Relaxed structures from a DFT study of CH3O adsorbed on Mo(321)

They can include metastable forms and reference structures, such as a clean host or a free molecule. Learned potentials proposed many of the starting structures, and made any amorphous part.

A slab (CH3Mo66O), relaxed in rev-vdW-DF2 with the first 30 atoms held:
71
Lattice="9.9571 0 0 -1.9914 11.1768 0 0 0 25" pbc="T T F"
Mo 0 0 6
Mo 7.966 1.863 6
Mo 5.974 3.726 6
Mo 3.983 5.588 6
Mo 1.991 7.451 6
Mo 0 9.314 6
Mo 2.987 0.532 6.841
Mo 0.996 2.395 6.841
Mo 8.961 4.258 6.841
Mo 6.97 6.121 6.841
Mo 4.978 7.983 6.841
Mo 2.987 9.846 6.841
Mo 5.974 1.065 7.683
Mo 3.983 2.927 7.683
Mo 1.991 4.79 7.683
Mo 0 6.653 7.683
Mo 7.966 8.516 7.683
Mo 5.974 10.379 7.683
Mo 8.961 1.597 8.525
Mo 6.97 3.46 8.525
Mo 4.978 5.322 8.525
Mo 2.987 7.185 8.525
Mo 0.996 9.048 8.525
Mo -0.996 10.911 8.525
Mo 3.983 0.266 9.366
Mo 1.991 2.129 9.366
Mo 0 3.992 9.366
Mo 7.966 5.854 9.366
Mo 5.974 7.717 9.366
Mo 3.983 9.58 9.366
Mo 6.986 0.791 10.214
Mo 4.998 2.662 10.213
Mo 3.009 4.52 10.218
Mo 1.017 6.383 10.217
Mo -0.973 8.245 10.218
Mo 6.986 10.102 10.219
Mo 0.04 1.303 11.067
Mo 8.002 3.167 11.068
Mo 6.011 5.029 11.071
Mo 4.024 6.896 11.072
Mo 2.032 8.76 11.073
Mo 0.032 10.618 11.067
Mo 4.985 0.005 11.863
Mo 3.022 1.848 11.903
Mo 1.03 3.706 11.902
Mo -0.961 5.57 11.909
Mo 7.004 7.433 11.9
Mo 5.001 9.311 11.925
Mo 7.968 0.521 12.754
Mo 5.994 2.353 12.777
Mo 3.998 4.239 12.775
Mo 2.013 6.106 12.767
Mo 0.018 7.971 12.778
Mo 7.973 9.822 12.788
Mo 0.962 1.098 13.479
Mo 8.927 2.94 13.474
Mo 6.938 4.814 13.48
Mo 4.954 6.682 13.481
Mo 2.966 8.56 13.459
Mo 0.993 10.413 13.474
Mo 4.007 1.537 14.236
Mo 1.954 3.441 14.217
Mo -0.018 5.287 14.217
Mo 7.931 7.166 14.233
Mo 5.982 9.003 14.286
Mo 3.96 10.933 14.327
O 5.193 10.169 15.821
H 8.651 0.33 16.471
C 5.861 10.867 16.883
H 7.125 0.312 17.424
H 6.296 10.129 17.573

A slab (CH3Mo66O), relaxed in rev-vdW-DF2 with the first 30 atoms held:
71
Lattice="9.9571 0 0 -1.9914 11.1768 0 0 0 25" pbc="T T F"
Mo 0 0 6
Mo 7.966 1.863 6
Mo 5.974 3.726 6
Mo 3.983 5.588 6
Mo 1.991 7.451 6
Mo 0 9.314 6
Mo 2.987 0.532 6.841
Mo 0.996 2.395 6.841
Mo 8.961 4.258 6.841
Mo 6.97 6.121 6.841
Mo 4.978 7.983 6.841
Mo 2.987 9.846 6.841
Mo 5.974 1.065 7.683
Mo 3.983 2.927 7.683
Mo 1.991 4.79 7.683
Mo 0 6.653 7.683
Mo 7.966 8.516 7.683
Mo 5.974 10.379 7.683
Mo 8.961 1.597 8.525
Mo 6.97 3.46 8.525
Mo 4.978 5.322 8.525
Mo 2.987 7.185 8.525
Mo 0.996 9.048 8.525
Mo -0.996 10.911 8.525
Mo 3.983 0.266 9.366
Mo 1.991 2.129 9.366
Mo 0 3.992 9.366
Mo 7.966 5.854 9.366
Mo 5.974 7.717 9.366
Mo 3.983 9.58 9.366
Mo 6.993 0.794 10.219
Mo 4.994 2.653 10.221
Mo 3.006 4.516 10.216
Mo 1.016 6.389 10.213
Mo -0.974 8.245 10.218
Mo 6.991 10.108 10.217
Mo 0.039 1.308 11.07
Mo 7.998 3.167 11.066
Mo 6.015 5.029 11.068
Mo 4.02 6.892 11.068
Mo 2.029 8.756 11.071
Mo 0.043 10.621 11.07
Mo 3.01 1.859 11.923
Mo 1.004 3.731 11.861
Mo -0.957 5.574 11.902
Mo 7.005 7.431 11.902
Mo 5.013 9.296 11.91
Mo 3.022 11.163 11.9
Mo 7.984 0.519 12.777
Mo 5.987 2.371 12.787
Mo 3.983 4.237 12.761
Mo 2.013 6.084 12.776
Mo 0.017 7.962 12.776
Mo 7.987 9.83 12.768
Mo 0.966 1.101 13.451
Mo 8.966 2.962 13.472
Mo 6.938 4.823 13.478
Mo 4.943 6.666 13.472
Mo 2.954 8.545 13.481
Mo 0.968 10.413 13.482
Mo 0.03 5.262 14.237
Mo 7.931 7.162 14.216
Mo 5.957 9.013 14.217
Mo 3.948 10.895 14.233
Mo 3.978 1.541 14.29
Mo 1.978 3.484 14.323
O 3.096 2.619 15.848
H 2.117 1.281 17.121
C 2.729 2.196 17.167
H 3.644 1.997 17.745
H 2.156 2.996 17.659

A slab (CH3Mo66O), relaxed in rev-vdW-DF2 with the first 30 atoms held:
71
Lattice="9.9571 0 0 -1.9914 11.1768 0 0 0 25" pbc="T T F"
Mo 0 0 6
Mo 7.966 1.863 6
Mo 5.974 3.726 6
Mo 3.983 5.588 6
Mo 1.991 7.451 6
Mo 0 9.314 6
Mo 2.987 0.532 6.841
Mo 0.996 2.395 6.841
Mo 8.961 4.258 6.841
Mo 6.97 6.121 6.841
Mo 4.978 7.983 6.841
Mo 2.987 9.846 6.841
Mo 5.974 1.065 7.683
Mo 3.983 2.927 7.683
Mo 1.991 4.79 7.683
Mo 0 6.653 7.683
Mo 7.966 8.516 7.683
Mo 5.974 10.379 7.683
Mo 8.961 1.597 8.525
Mo 6.97 3.46 8.525
Mo 4.978 5.322 8.525
Mo 2.987 7.185 8.525
Mo 0.996 9.048 8.525
Mo -0.996 10.911 8.525
Mo 3.983 0.266 9.366
Mo 1.991 2.129 9.366
Mo 0 3.992 9.366
Mo 7.966 5.854 9.366
Mo 5.974 7.717 9.366
Mo 3.983 9.58 9.366
Mo 6.992 0.794 10.217
Mo 5.002 2.656 10.218
Mo 3.003 4.514 10.219
Mo 1.012 6.38 10.214
Mo -0.977 8.251 10.213
Mo 6.992 10.108 10.218
Mo 0.041 1.308 11.073
Mo 8.007 3.172 11.073
Mo 6.007 5.029 11.066
Mo 4.023 6.891 11.067
Mo 2.028 8.756 11.068
Mo 0.037 10.618 11.071
Mo 3.021 1.845 11.9
Mo 1.018 3.723 11.925
Mo -0.989 5.593 11.863
Mo 7.005 7.436 11.902
Mo 5.013 9.295 11.902
Mo 3.022 11.159 11.908
Mo 7.987 0.518 12.767
Mo 5.992 2.383 12.777
Mo 3.99 4.234 12.788
Mo 1.994 6.111 12.752
Mo 0.019 7.941 12.777
Mo 7.981 9.827 12.775
Mo 0.972 1.094 13.481
Mo 8.941 2.972 13.46
Mo 6.967 4.824 13.474
Mo 4.945 6.686 13.479
Mo 2.953 8.528 13.474
Mo 0.964 10.402 13.48
Mo 3.948 1.578 14.233
Mo 7.99 7.126 14.236
Mo 5.936 9.029 14.217
Mo 3.965 10.876 14.217
Mo 2.001 3.416 14.285
Mo -0.021 5.345 14.326
O 1.221 4.593 15.818
H 2.691 5.951 16.418
C 1.907 5.31 16.856
H 1.185 5.934 17.404
H 2.363 4.585 17.546

A slab (CH3Mo66O), relaxed in rev-vdW-DF2 with the first 30 atoms held:
71
Lattice="9.9571 0 0 -1.9914 11.1768 0 0 0 25" pbc="T T F"
Mo 0 0 6
Mo 7.966 1.863 6
Mo 5.974 3.726 6
Mo 3.983 5.588 6
Mo 1.991 7.451 6
Mo 0 9.314 6
Mo 2.987 0.532 6.841
Mo 0.996 2.395 6.841
Mo 8.961 4.258 6.841
Mo 6.97 6.121 6.841
Mo 4.978 7.983 6.841
Mo 2.987 9.846 6.841
Mo 5.974 1.065 7.683
Mo 3.983 2.927 7.683
Mo 1.991 4.79 7.683
Mo 0 6.653 7.683
Mo 7.966 8.516 7.683
Mo 5.974 10.379 7.683
Mo 8.961 1.597 8.525
Mo 6.97 3.46 8.525
Mo 4.978 5.322 8.525
Mo 2.987 7.185 8.525
Mo 0.996 9.048 8.525
Mo -0.996 10.911 8.525
Mo 3.983 0.266 9.366
Mo 1.991 2.129 9.366
Mo 0 3.992 9.366
Mo 7.966 5.854 9.366
Mo 5.974 7.717 9.366
Mo 3.983 9.58 9.366
Mo 6.986 0.79 10.221
Mo 4.997 2.654 10.216
Mo 3.007 4.526 10.213
Mo 1.017 6.382 10.218
Mo -0.975 8.245 10.217
Mo 6.993 10.108 10.219
Mo 0.033 1.304 11.066
Mo 8.006 3.166 11.068
Mo 6.012 5.03 11.068
Mo 4.02 6.893 11.071
Mo 2.034 8.759 11.07
Mo 0.039 10.623 11.07
Mo 2.996 1.868 11.861
Mo 1.034 3.712 11.902
Mo -0.96 5.568 11.902
Mo 7.004 7.433 11.909
Mo 5.013 9.3 11.9
Mo 3.01 11.173 11.923
Mo 7.978 0.509 12.787
Mo 5.974 2.375 12.76
Mo 4.004 4.221 12.776
Mo 2.008 6.1 12.776
Mo 0.021 7.968 12.768
Mo 7.984 9.833 12.777
Mo 1.001 1.1 13.472
Mo 8.93 2.961 13.478
Mo 6.935 4.803 13.472
Mo 4.946 6.682 13.481
Mo 2.96 8.55 13.483
Mo 0.966 10.415 13.451
Mo 2.022 3.399 14.237
Mo -0.035 5.299 14.216
Mo 7.949 7.151 14.217
Mo 5.939 9.033 14.233
Mo 3.969 1.623 14.324
Mo 3.979 10.856 14.29
O 5.096 0.764 15.845
C 4.753 0.373 17.18
H 2.15 10.633 17.166
H 5.679 0.188 17.745
H 4.188 1.183 17.664

A slab (CH3Mo66O), relaxed in rev-vdW-DF2 with the first 30 atoms held:
71
Lattice="9.9571 0 0 -1.9914 11.1768 0 0 0 25" pbc="T T F"
Mo 0 0 6
Mo 7.966 1.863 6
Mo 5.974 3.726 6
Mo 3.983 5.588 6
Mo 1.991 7.451 6
Mo 0 9.314 6
Mo 2.987 0.532 6.841
Mo 0.996 2.395 6.841
Mo 8.961 4.258 6.841
Mo 6.97 6.121 6.841
Mo 4.978 7.983 6.841
Mo 2.987 9.846 6.841
Mo 5.974 1.065 7.683
Mo 3.983 2.927 7.683
Mo 1.991 4.79 7.683
Mo 0 6.653 7.683
Mo 7.966 8.516 7.683
Mo 5.974 10.379 7.683
Mo 8.961 1.597 8.525
Mo 6.97 3.46 8.525
Mo 4.978 5.322 8.525
Mo 2.987 7.185 8.525
Mo 0.996 9.048 8.525
Mo -0.996 10.911 8.525
Mo 3.983 0.266 9.366
Mo 1.991 2.129 9.366
Mo 0 3.992 9.366
Mo 7.966 5.854 9.366
Mo 5.974 7.717 9.366
Mo 3.983 9.58 9.366
Mo 6.991 0.787 10.225
Mo 5.002 2.644 10.22
Mo 3.008 4.515 10.211
Mo 1.015 6.379 10.216
Mo -0.974 8.243 10.216
Mo 6.991 10.104 10.221
Mo 0.039 1.303 11.073
Mo 8.004 3.165 11.069
Mo 6.014 5.028 11.067
Mo 4.026 6.897 11.059
Mo 2.027 8.758 11.069
Mo 0.034 10.61 11.067
Mo 3.005 1.838 11.905
Mo 1.033 3.708 11.899
Mo -0.96 5.567 11.9
Mo 7.018 7.43 11.911
Mo 5.028 9.296 11.898
Mo 3.016 11.149 11.928
Mo 7.997 0.513 12.785
Mo 5.985 2.364 12.789
Mo 4.024 4.253 12.757
Mo 2.014 6.096 12.768
Mo 0.045 7.989 12.783
Mo 8.003 9.837 12.776
Mo 0.97 1.09 13.478
Mo 8.924 2.96 13.486
Mo 6.941 4.798 13.478
Mo 4.964 6.666 13.484
Mo 2.991 8.464 13.461
Mo 0.973 10.375 13.538
Mo 3.898 1.7 14.239
Mo 1.988 3.445 14.225
Mo -0.036 5.301 14.216
Mo 7.965 7.156 14.218
Mo 5.934 9.046 14.226
Mo 3.953 10.792 14.241
O 2.112 11.11 15.407
C 1.768 10.809 16.775
H 0.708 11.054 16.939
H 1.935 9.736 16.954
H 4.391 0.228 17.451
